Relaxed surfaces of MoV2C3 (P-6m2)

Miller indices refer to the conventional cell with roughly a = 2.9 Å, c = 7.6 Å. A slab's termination, or an adsorbate's site, needn't be the most stable one. Unless it was free, the lattice is the bulk crystal's, which may come from another functional.

A (10-10) slab (15 C, 5 Mo and 10 V atoms), relaxed in r2SCAN with the first 12 atoms held:
30
Lattice="2.9537 0 0 0 7.5308 0 0 0 27.3701" pbc="T T F"
V 1.477 2.508 11.553
V 1.477 5.023 11.553
Mo 0 0 12.406
C 0 3.765 12.406
C 1.477 1.325 13.259
C 1.477 6.206 13.259
V 0 2.508 14.111
V 0 5.023 14.111
Mo 1.477 0 14.964
C 1.477 3.765 14.964
C 0 1.325 15.817
C 0 6.206 15.817
Mo 0 0 7.47
C 1.477 1.364 8.087
C 1.477 6.167 8.087
V 0 2.409 9.043
V 0 5.121 9.043
C 1.477 3.765 9.736
Mo 1.477 0 9.856
C 0 1.338 10.668
C 0 6.192 10.668
V 1.477 2.464 16.642
V 1.477 5.066 16.642
C 0 3.765 17.486
Mo 0 0 17.582
C 1.477 1.287 18.446
C 1.477 6.244 18.446
V 0 2.513 19.085
V 0 5.018 19.085
C 1.477 3.765 19.759

A (10-10) slab (15 C, 5 Mo and 10 V atoms), relaxed in r2SCAN with the first 10 atoms held:
30
Lattice="2.9537 0 0 0 7.5308 0 0 0 26.5174" pbc="T T F"
Mo 0 0 11.553
C 0 3.765 11.553
C 1.477 1.325 12.406
C 1.477 6.206 12.406
V 0 2.508 13.259
V 0 5.023 13.259
Mo 1.477 0 14.111
C 1.477 3.765 14.111
C 0 1.325 14.964
C 0 6.206 14.964
C 1.477 1.447 7.45
C 1.477 6.084 7.45
V 0 2.374 8.229
V 0 5.157 8.229
Mo 1.477 0 8.866
C 1.477 3.765 9.025
C 0 1.319 9.846
C 0 6.212 9.846
V 1.477 2.492 10.717
V 1.477 5.039 10.717
V 1.477 2.488 15.848
V 1.477 5.043 15.848
Mo 0 0 16.621
C 0 3.765 16.695
C 1.477 1.313 17.543
C 1.477 6.218 17.543
V 0 2.531 18.378
V 0 5 18.378
Mo 1.477 0 19.019
C 1.477 3.765 18.966

A (10-11) slab (15 C, 5 Mo and 10 V atoms), relaxed in r2SCAN with the first 10 atoms held:
30
Lattice="2.9537 0 0 1.4769 7.9534 0 0 0 26.668" pbc="T T F"
C 2.954 4.779 11.282
V 1.477 3.385 11.709
C 2.954 1.92 12.112
C 2.954 7.288 12.134
V 2.954 0.18 13.322
Mo 2.954 5.485 13.323
C 1.477 3.956 13.704
V 2.954 2.562 14.131
C 1.477 1.097 14.534
C 1.477 6.466 14.556
C 1.477 0.837 7.479
V 2.954 1.631 8.465
Mo 2.954 7.143 8.591
C 1.477 5.562 8.789
V 2.954 4.301 9.36
C 1.477 2.765 9.628
C 2.954 0.138 9.757
V 1.477 1 10.894
Mo 1.477 6.297 10.937
Mo 1.477 4.684 15.732
V 2.954 7.255 15.755
C 2.954 3.134 16.105
V 1.477 1.764 16.534
C 2.954 0.284 16.951
C 2.954 5.615 17.022
Mo 2.954 3.707 18.033
V 1.477 6.551 18.183
C 1.477 2.444 18.67
V 2.954 1.024 18.835
C 2.954 7.558 19.079

A (20-21) slab (27 C, 9 Mo and 18 V atoms), relaxed in r2SCAN with the first 20 atoms held:
54
Lattice="2.9537 0 0 1.4769 15.2772 0 0 0 26.7575" pbc="T T F"
V 1.477 4.238 11.272
Mo 1.477 14.421 11.271
C 2.954 2.856 11.902
C 2.954 12.972 11.89
V 1.477 9.183 12.111
C 1.477 0.307 12.334
Mo 2.954 6.568 12.532
V 1.477 11.663 12.533
C 1.477 5.119 13.151
C 2.954 10.28 13.163
V 2.954 1.33 13.372
C 1.477 7.731 13.595
V 2.954 3.81 13.794
Mo 2.954 13.992 13.793
C 1.477 2.427 14.424
C 1.477 12.543 14.412
V 2.954 8.754 14.633
C 1.477 15.156 14.856
Mo 1.477 6.14 15.054
V 2.954 11.235 15.055
C 1.477 1.053 7.48
Mo 2.954 7.388 7.677
C 1.477 5.94 8.065
V 2.954 1.976 8.333
C 1.477 8.627 8.516
V 2.954 4.726 8.826
Mo 2.954 14.874 8.845
C 1.477 3.293 9.302
C 1.477 13.342 9.275
V 2.954 9.516 9.634
C 2.954 0.728 9.848
Mo 1.477 6.986 10.026
V 2.954 12.212 10.061
C 2.954 5.535 10.597
C 1.477 10.723 10.555
V 1.477 1.741 10.85
C 2.954 8.173 11.046
C 2.954 4.677 15.657
C 1.477 9.857 15.691
V 1.477 0.844 15.848
C 2.954 7.271 16.156
V 1.477 3.397 16.292
Mo 1.477 13.547 16.382
C 2.954 1.993 16.906
C 2.954 12.14 17.026
V 1.477 8.365 17.145
Mo 2.954 5.533 17.478
V 1.477 10.849 17.452
C 2.954 14.671 17.452
C 2.954 9.469 17.927
V 2.954 0.498 18.28
C 1.477 4.394 18.294
V 2.954 2.982 18.68
C 1.477 1.657 19.107

A (10-12) slab (30 C, 10 Mo and 20 V atoms), relaxed in r2SCAN with the first 24 atoms held:
60
Lattice="5.9075 0 0 0 9.1042 0 0 0 25.1596" pbc="T T F"
C 0 0.24 10.818
C 2.954 0.24 10.818
V 1.477 1.759 10.82
V 4.431 1.759 10.82
C 0 3.217 10.779
C 2.954 3.217 10.779
Mo 1.477 4.792 10.818
Mo 4.431 4.792 10.818
V 0 7.345 11.522
V 2.954 7.345 11.522
C 0 5.409 12.268
C 2.954 5.409 12.268
V 0 0.322 12.935
V 2.954 0.322 12.935
C 1.477 1.779 12.895
C 4.431 1.779 12.895
Mo 0 3.354 12.934
Mo 2.954 3.354 12.934
C 1.477 7.906 12.934
C 4.431 7.906 12.934
V 1.477 5.908 13.638
V 4.431 5.908 13.638
C 1.477 3.971 14.384
C 4.431 3.971 14.384
V 0.001 0.943 7.617
C 0.001 8.213 8.019
C 2.955 8.127 8.154
C 1.487 4.661 8.575
C 4.42 4.661 8.572
C 1.407 1.708 8.672
C 4.504 1.706 8.674
V 2.952 3.257 8.811
V 5.906 3.311 8.832
Mo 2.954 6.241 8.805
Mo 0.001 6.301 8.799
V 1.535 8.717 9.319
V 4.373 8.718 9.319
C 1.47 6.841 10.179
C 4.438 6.84 10.179
C 0.004 0.367 15
C 2.949 0.368 14.995
Mo 4.43 1.927 15.04
C 2.95 6.509 15.049
V 1.476 8.031 15.029
Mo 1.478 1.979 15.093
C 0.005 6.511 15.053
V 4.431 8.02 15.057
V 0.047 4.421 15.785
V 2.908 4.424 15.785
C 2.957 2.509 16.616
C 5.903 2.509 16.615
C 1.476 5.265 16.937
Mo 2.97 0.356 16.985
Mo 5.891 0.357 16.99
V 0.041 6.639 17.026
V 2.915 6.638 17.022
C 4.431 5.006 17.14
C 1.477 8.082 17.265
C 4.431 8.059 17.25
V 4.43 3.154 17.609
